Relaxed point defects in MgZrN2 (I41/amd)

Each is one defect in a periodic cell, named by the atoms that it adds and removes. Nearby atoms may have rearranged, and its site needn't be the most stable one. Unless it was free, the lattice is the bulk crystal's, which may come from another functional.

One N vacancy (Mg20N39Zr20), relaxed in r2SCAN:
79
Lattice="-8.9147 4.4574 0 -4.4574 -8.9147 0 -4.4574 -17.8294 9.2089" pbc="T T T"
N -6.675 -10.018 1.065
Zr -11.159 -7.805 1.148
Zr -6.787 -7.801 1.131
N -11.155 -5.56 1.066
N -6.675 -5.584 1.067
Zr -11.042 -3.34 1.132
Zr -2.229 -3.343 1.149
N -11.155 -1.127 1.066
N -6.686 -1.115 1.068
Mg -4.466 -1.124 1.149
N -8.909 -7.798 1.237
Mg -13.373 -5.601 1.159
Mg -8.915 -5.572 1.151
Mg -4.457 -5.541 1.162
N -8.92 -3.345 1.241
Zr -6.671 -3.338 1.151
N -4.459 -3.339 1.238
Mg -8.906 -1.105 1.151
N -8.913 1.111 1.236
N -6.666 -7.801 3.339
N -11.162 -3.344 3.343
Mg -6.694 -14.497 3.438
N -11.147 -12.26 3.365
N -6.686 -12.257 3.36
Mg -6.679 -10.017 3.44
N -11.14 -7.8 3.359
Mg -11.151 -5.561 3.436
Mg -6.677 -5.584 3.437
Zr -8.907 -12.253 3.457
Zr -4.462 -12.258 3.452
N -13.373 -10.03 3.54
Mg -11.143 -10.028 3.453
N -8.913 -10.027 3.542
N -4.458 -10.024 3.535
Zr -8.93 -7.805 3.469
Zr -4.459 -7.8 3.546
N -8.914 -5.573 3.54
N -4.457 -5.576 3.537
Zr -8.901 -3.344 3.472
N -13.368 -16.717 5.664
N -8.912 -16.714 5.665
Zr -13.371 -14.499 5.744
Zr -4.461 -14.473 5.744
N -13.376 -12.257 5.668
Mg -11.143 -12.257 5.736
N -8.916 -12.259 5.669
Mg -6.685 -12.256 5.749
N -4.457 -12.254 5.663
Zr -8.911 -18.969 5.767
N -6.686 -18.944 5.847
Mg -11.15 -16.717 5.772
Mg -6.68 -16.715 5.753
N -11.143 -14.486 5.848
Zr -8.916 -14.462 5.769
N -6.687 -14.485 5.847
N -11.144 -10.029 5.843
Zr -8.915 -10.03 5.758
N -6.685 -10.03 5.849
Mg -11.143 -7.801 5.754
Mg -13.372 -12.257 7.934
N -8.915 -23.401 7.962
Mg -13.361 -21.171 8.037
N -13.375 -18.948 7.97
N -8.913 -18.94 7.97
Mg -8.926 -16.714 8.039
N -13.372 -14.486 7.963
N -8.915 -14.485 7.973
Mg -8.913 -21.169 8.06
N -6.686 -21.173 8.15
Zr -15.609 -18.941 8.052
Zr -11.145 -18.946 8.054
Zr -6.675 -18.947 8.055
Mg -13.374 -16.721 8.054
N -11.143 -16.714 8.146
Zr -11.154 -14.488 8.056
Zr -6.676 -14.481 8.056
N -11.142 -21.173 8.152
N -6.667 -16.714 8.157
N -11.164 -12.257 8.161
